Relaxed structures: P63/mmc AgAlO2(11-20) on Pnna BiTaO4(100)

1 cell of AgAlO2(11-20) on 1 of BiTaO4(100), with [1-100] along [001]; the film is strained by −0.1% and −3.8% in the plane and +1.1% along its normal. The learned potential PET-MAD placed the film on the substrate, for up to three pairs of terminations. DFT then relaxed up to 6 Å on each side of the interface, with the rest of the substrate held and the rest of the film rigid, and the same atoms of each slab alone.

The interface (26 Ag, 26 Al, 14 Bi, 108 O and 14 Ta atoms), relaxed in r2SCAN+rVV10:
188
Lattice="4.963 0 0 0 11.7559 0 0 0 51.2" pbc="T T F"
O 3.046 4.445 6.644
O 4.548 1.93 6.921
O 2.477 9.231 7.088
Bi 1.296 6.186 7.454
O 4.877 7.752 7.491
Bi 0.817 0.431 7.702
Ta 3.667 3.33 7.873
O 2.233 2.087 8.444
Ta 3.588 8.851 8.402
O 0.246 4.277 8.615
O 4.397 10.716 8.656
O 2.639 6.998 8.866
O 2.687 4.279 9.546
O 0.161 1.385 9.605
O 2.449 9.464 10.005
Ta 1.31 2.989 10.092
O 4.804 8.193 10.169
Bi 3.651 6.025 10.598
Bi 3.79 11.647 10.627
O 2.465 2.193 11.322
O 0.048 3.651 11.309
Ta 1.202 8.804 11.28
O 0.461 10.652 11.538
O 1.995 6.988 11.56
O 4.525 1.143 12.561
O 2.92 4.735 12.561
Ta 3.722 2.939 12.834
O 0.035 8.172 12.863
O 2.446 9.462 12.863
Bi 1.121 0 13.478
Bi 1.36 5.878 13.478
O 2.446 2.294 14.093
O 0.035 3.584 14.093
Ta 3.722 8.817 14.122
O 2.92 7.021 14.394
O 4.525 10.613 14.394
O 0.438 1.143 15.378
O 2.043 4.735 15.378
Ta 1.241 2.939 15.651
O 4.928 8.172 15.68
O 2.517 9.462 15.68
Bi 3.842 0 16.295
Bi 3.603 5.878 16.295
O 2.517 2.294 16.91
O 4.928 3.584 16.91
Ta 1.241 8.817 16.939
O 2.043 7.021 17.211
O 0.438 10.613 17.211
O 4.525 1.143 18.195
O 2.92 4.735 18.195
Ta 3.722 2.939 18.468
O 0.035 8.172 18.497
O 2.446 9.462 18.497
Bi 1.121 0 19.112
Bi 1.36 5.878 19.112
O 2.446 2.294 19.727
O 0.035 3.584 19.727
Ta 3.722 8.817 19.756
O 2.92 7.021 20.028
O 4.525 10.613 20.028
O 1.941 4.809 21.046
O 0.47 1.137 21.083
O 2.419 9.58 21.159
Ta 1.283 2.929 21.312
O 4.925 8.12 21.326
Bi 3.836 0.039 21.98
Bi 3.586 5.821 21.954
O 2.736 2.317 22.354
Ta 1.242 8.943 22.461
O 0.147 3.432 22.764
O 0.339 10.566 22.861
O 2.461 7.375 23.045
O 2.878 4.659 23.659
O 2.51 9.761 23.846
O 4.406 1.042 24.201
Ta 3.681 2.906 24.155
O 0.175 8.117 24.175
Ta 3.393 8.29 24.737
Bi 1.421 0.084 24.912
O 2.051 2.273 24.876
Bi 1.217 5.362 25.054
O 4.385 3.92 25.675
O 3.015 6.637 25.666
O 3.362 9.468 26.182
O 0.585 10.569 26.825
O 2.492 0.332 26.931
O 2.083 4.519 26.896
Al 3.737 5.347 26.991
O 0.351 6.31 26.997
Ag 0.675 8.406 26.954
Ag 2.217 2.431 27.195
Al 3.836 10.934 27.198
Ag 4.665 2.401 28.423
O 4.585 4.436 28.445
Al 1.248 5.391 28.407
Al 1.391 11.286 28.428
O 4.688 0.364 28.485
O 2.915 6.238 28.452
Ag 3.018 8.246 28.493
O 2.975 10.282 28.635
O 2.182 0.423 29.913
O 2.101 4.459 29.895
Al 3.763 5.359 29.901
O 0.451 6.282 29.892
Ag 0.512 8.309 29.896
O 0.529 10.336 29.908
Ag 2.158 2.443 29.955
Al 3.84 11.261 29.972
O 4.655 0.414 31.381
Ag 4.637 2.443 31.365
O 4.611 4.468 31.363
Al 1.302 5.378 31.354
O 2.954 6.281 31.358
Ag 2.98 8.312 31.371
O 2.99 10.347 31.396
Al 1.339 11.247 31.369
O 2.147 0.412 32.821
Ag 2.149 2.44 32.82
O 2.146 4.468 32.822
Al 3.802 5.378 32.821
O 0.493 6.289 32.821
Ag 0.49 8.318 32.819
O 0.489 10.347 32.822
Al 3.799 11.257 32.822
O 4.629 0.412 34.273
Ag 4.631 2.44 34.271
O 4.627 4.468 34.273
Al 1.32 5.378 34.273
O 2.975 6.289 34.272
Ag 2.972 8.318 34.271
O 2.971 10.347 34.274
Al 1.317 11.257 34.273
O 2.147 0.412 35.724
Ag 2.149 2.44 35.722
O 2.146 4.468 35.724
Al 3.802 5.378 35.724
O 0.493 6.289 35.723
Ag 0.49 8.318 35.722
O 0.489 10.347 35.725
Al 3.799 11.257 35.725
O 4.629 0.412 37.175
Ag 4.631 2.44 37.173
O 4.627 4.468 37.175
Al 1.32 5.378 37.175
O 2.975 6.289 37.174
Ag 2.972 8.318 37.173
O 2.971 10.347 37.176
Al 1.317 11.257 37.176
O 2.147 0.412 38.626
Ag 2.149 2.44 38.625
O 2.146 4.468 38.626
Al 3.802 5.378 38.626
O 0.493 6.289 38.625
Ag 0.49 8.318 38.624
O 0.489 10.347 38.627
Al 3.799 11.257 38.627
O 4.631 0.414 40.058
Ag 4.644 2.441 40.087
O 4.632 4.465 40.057
Al 1.32 5.379 40.095
O 2.97 6.292 40.057
Ag 2.962 8.318 40.087
O 2.967 10.344 40.057
Al 1.317 11.258 40.095
O 2.157 0.409 41.54
O 2.159 4.468 41.537
Al 3.801 5.378 41.463
O 0.481 6.287 41.539
O 0.479 10.347 41.538
Al 3.798 11.256 41.463
Ag 2.179 2.439 41.558
Ag 0.464 8.317 41.558
O 4.68 0.434 42.919
O 4.681 4.441 42.915
O 2.922 6.311 42.917
O 2.919 10.32 42.915
Ag 4.694 2.438 43.035
Ag 2.912 8.316 43.035
Al 1.32 5.376 43.096
Al 1.317 11.254 43.097
Al 3.802 5.374 44.167
Al 3.799 11.252 44.167
O 2.33 0.372 44.495
O 2.332 4.495 44.489
O 0.31 6.25 44.494
O 0.307 10.373 44.487
Ag 2.295 2.434 44.584
Ag 0.353 8.312 44.581

The strained slab of P63/mmc AgAlO2(11-20) alone (26 Ag, 26 Al and 52 O atoms), relaxed in r2SCAN+rVV10:
104
Lattice="4.963 0 0 0 11.7559 0 0 0 30.72" pbc="T T F"
Ag 2.261 2.438 6.494
Ag 0.366 8.316 6.495
O 2.322 0.375 6.586
O 2.324 4.501 6.587
O 0.304 6.253 6.585
O 0.301 10.378 6.588
Al 3.795 5.378 6.91
Al 3.793 11.255 6.911
Ag 4.677 2.44 8.036
Al 1.314 5.379 7.987
Ag 2.913 8.318 8.036
Al 1.311 11.257 7.988
O 4.67 0.438 8.16
O 4.672 4.442 8.162
O 2.918 6.316 8.159
O 2.916 10.32 8.163
O 2.148 0.413 9.533
Ag 2.169 2.442 9.511
O 2.151 4.47 9.534
O 0.477 6.291 9.532
Ag 0.457 8.32 9.511
O 0.475 10.348 9.535
Al 3.795 5.381 9.615
Al 3.793 11.258 9.616
O 4.625 0.416 11.017
Ag 4.635 2.443 10.992
O 4.627 4.47 11.018
Al 1.313 5.382 10.99
O 2.963 6.294 11.017
Ag 2.954 8.321 10.992
O 2.96 10.348 11.019
Al 1.311 11.26 10.991
O 2.141 0.416 12.458
Ag 2.143 2.444 12.456
O 2.139 4.472 12.458
Al 3.795 5.382 12.458
O 0.487 6.293 12.457
Ag 0.484 8.322 12.456
O 0.483 10.351 12.459
Al 3.792 11.261 12.459
O 4.622 0.416 13.909
Ag 4.624 2.444 13.907
O 4.621 4.472 13.909
Al 1.314 5.382 13.909
O 2.968 6.293 13.908
Ag 2.965 8.322 13.907
O 2.964 10.351 13.91
Al 1.311 11.261 13.91
O 2.141 0.416 15.36
Ag 2.143 2.444 15.358
O 2.139 4.472 15.36
Al 3.795 5.382 15.36
O 0.487 6.293 15.359
Ag 0.484 8.322 15.358
O 0.483 10.351 15.361
Al 3.792 11.261 15.361
O 4.622 0.416 16.811
Ag 4.624 2.444 16.81
O 4.621 4.472 16.811
Al 1.314 5.382 16.811
O 2.968 6.293 16.811
Ag 2.965 8.322 16.809
O 2.964 10.351 16.812
Al 1.311 11.261 16.812
O 2.141 0.416 18.262
Ag 2.143 2.444 18.261
O 2.139 4.472 18.262
Al 3.795 5.382 18.262
O 0.487 6.293 18.262
Ag 0.484 8.322 18.26
O 0.483 10.351 18.263
Al 3.792 11.261 18.263
O 4.625 0.418 19.694
Ag 4.637 2.445 19.724
O 4.626 4.469 19.693
Al 1.313 5.383 19.731
O 2.964 6.296 19.693
Ag 2.955 8.322 19.723
O 2.96 10.348 19.693
Al 1.31 11.262 19.732
Al 3.794 5.383 21.099
Al 3.792 11.26 21.1
O 2.151 0.413 21.176
Ag 2.172 2.443 21.194
O 2.152 4.472 21.174
O 0.475 6.291 21.175
Ag 0.457 8.321 21.194
O 0.472 10.351 21.174
O 4.674 0.438 22.555
O 4.675 4.445 22.551
O 2.915 6.315 22.554
O 2.913 10.324 22.551
Ag 4.687 2.442 22.671
Al 1.314 5.38 22.732
Ag 2.906 8.32 22.671
Al 1.311 11.258 22.733
Al 3.795 5.378 23.803
Al 3.793 11.256 23.803
O 2.323 0.376 24.132
O 2.325 4.499 24.125
O 0.304 6.254 24.13
O 0.3 10.377 24.124
Ag 2.288 2.438 24.22
Ag 0.346 8.316 24.218
